Relaxed crystal structures

Ni2IrSi (I4/mcm), relaxed in r2SCAN:
{"group": "I4/mcm", "cell": {"a": 4.978, "c": 7.523}, "sites": [["Ni", "8h", 0.1958, 0.6958, 0], ["Ir", "4a", 0, 0, 0.25], ["Si", "4b", 0, 0.5, 0.25]]}

Fe3NiSi4 (R3), no spin, relaxed in r2SCAN:
{"group": "R3", "cell": {"a": 6.213, "c": 7.705}, "sites": [["Ni", "3a", 0, 0, 0.14], ["Fe", "9b", 0.3525, 0.4214, 0.2838], ["Si", "3a", 0, 0, 0.8368], ["Si", "9b", 0.9603, 0.2317, 0.3877]]}

Mn3NiSi4 (R3), relaxed in r2SCAN:
{"group": "R3", "cell": {"a": 6.391, "c": 7.771}, "sites": [["Ni", "3a", 0, 0, 0.14], ["Mn", "9b", 0.3528, 0.4271, 0.2829], ["Si", "3a", 0, 0, 0.8441], ["Si", "9b", 0.9581, 0.2315, 0.381]]}

Mn3NiSi4 (R3), no spin, relaxed in r2SCAN:
{"group": "R3", "cell": {"a": 6.293, "c": 7.741}, "sites": [["Ni", "3a", 0, 0, 0.14], ["Mn", "9b", 0.3482, 0.4229, 0.2873], ["Si", "3a", 0, 0, 0.8426], ["Si", "9b", 0.9595, 0.2327, 0.3883]]}

Fe2NiSi6 (Cmmm), relaxed in r2SCAN:
{"group": "Cmmm", "cell": {"a": 11.58, "b": 3.841, "c": 5.106}, "sites": [["Ni", "2a", 0, 0, 0], ["Fe", "4g", 0.3387, 0, 0], ["Si", "4l", 0, 0.5, 0.2739], ["Si", "8o", 0.1703, 0, 0.2697]]}

SiP2 (Pa-3), no spin, relaxed in r2SCAN:
{"group": "Pa-3", "cell": {"a": 5.725}, "sites": [["Si", "4a", 0, 0, 0], ["P", "8c", 0.3914, 0.3914, 0.3914]]}

NiSiP4 (P21212), no spin, relaxed in r2SCAN:
{"group": "P2_12_12", "cell": {"a": 4.583, "b": 5.594, "c": 6.978}, "sites": [["Ni", "2a", 0, 0, 0.8763], ["Si", "2a", 0, 0, 0.3663], ["P", "4c", 0.1863, 0.3781, 0.8869], ["P", "4c", 0.1959, 0.3916, 0.3683]]}
